Relaxed surfaces of InAlO3 (P63/mmc)

Miller indices refer to the conventional cell with roughly a = 3.3 Å, c = 12.0 Å. A slab's termination, or an adsorbate's site, needn't be the most stable one. Unless it was free, the lattice is the bulk crystal's, which may come from another functional.

A (21-30) slab (20 Al, 20 In and 60 O atoms), relaxed in r2SCAN:
100
Lattice="8.6014 0 0 0 11.8731 0 0 0 24.6268" pbc="T T F"
O 0.741 7.106 7.08
O 0.741 10.704 7.08
Al 0.917 8.905 7.477
In 2.439 0.001 7.586
O 2.262 2.968 7.642
In 2.439 5.936 7.586
O 4.18 1.148 7.724
O 4.18 4.789 7.724
O 2.623 8.905 7.705
Al 3.94 2.968 8.025
O 6.216 7.18 8.154
O 6.216 10.63 8.154
O 7.938 2.968 8.637
In 7.997 6.144 8.556
Al 6.322 8.905 8.563
In 7.997 11.666 8.556
O 8.172 8.905 8.732
O 1.113 0.981 8.909
Al 1.05 2.968 8.894
O 1.113 4.955 8.909
O 3.135 6.988 9.325
O 3.135 10.821 9.325
Al 3.189 8.905 9.37
In 4.955 0.013 9.496
In 4.955 5.923 9.496
O 4.869 2.968 9.604
O 4.983 8.905 9.78
O 6.752 1.009 9.903
Al 6.735 2.968 9.883
O 6.752 4.928 9.903
O 0.045 7.05 10.438
O 0.045 10.76 10.438
Al 0.124 8.905 10.516
In 1.861 0.029 10.735
O 1.787 2.968 10.669
In 1.861 5.908 10.735
O 1.956 8.905 10.784
O 3.698 1.095 11.018
Al 3.641 2.968 11.029
O 3.698 4.842 11.018
O 5.537 7.025 11.427
O 5.537 10.785 11.427
Al 5.571 8.905 11.537
O 7.301 2.968 11.679
In 7.348 0 11.791
In 7.348 5.937 11.791
O 7.414 8.905 11.842
O 0.581 1.088 12.115
Al 0.539 2.968 12.06
O 0.581 4.848 12.115
O 2.491 7.025 12.511
O 2.491 10.785 12.511
Al 2.533 8.905 12.567
In 4.326 0 12.836
O 4.259 2.968 12.785
In 4.326 5.936 12.836
O 4.372 8.905 12.947
Al 6.103 2.968 13.09
O 6.136 1.089 13.2
O 6.136 4.848 13.2
O 7.976 7.031 13.608
Al 8.032 8.905 13.598
O 7.976 10.778 13.608
O 1.116 2.968 13.843
In 1.211 5.965 13.892
In 1.211 11.845 13.892
O 1.285 8.905 13.958
Al 2.948 2.968 14.111
O 3.027 1.113 14.189
O 3.027 4.823 14.189
O 4.922 6.946 14.723
Al 4.939 8.905 14.744
O 4.922 10.864 14.723
O 6.69 2.968 14.847
O 6.804 8.905 15.022
In 6.719 5.95 15.131
In 6.719 11.86 15.131
O 8.539 1.052 15.302
Al 8.484 2.968 15.257
O 8.539 4.885 15.302
O 1.959 6.918 15.718
Al 2.022 8.905 15.732
O 1.959 10.892 15.718
O 3.501 2.968 15.895
O 3.735 8.905 15.99
In 3.677 0.207 16.071
Al 5.352 2.968 16.064
In 3.677 5.729 16.071
O 5.457 1.243 16.472
O 5.457 4.693 16.472
Al 7.734 8.905 16.602
O 0.449 2.968 16.922
O 7.493 7.084 16.903
O 7.493 10.725 16.903
In 0.632 -0.001 17.041
In 0.632 5.938 17.041
O 0.81 8.905 16.984
Al 2.155 2.968 17.15
O 2.331 1.169 17.547
O 2.331 4.768 17.547
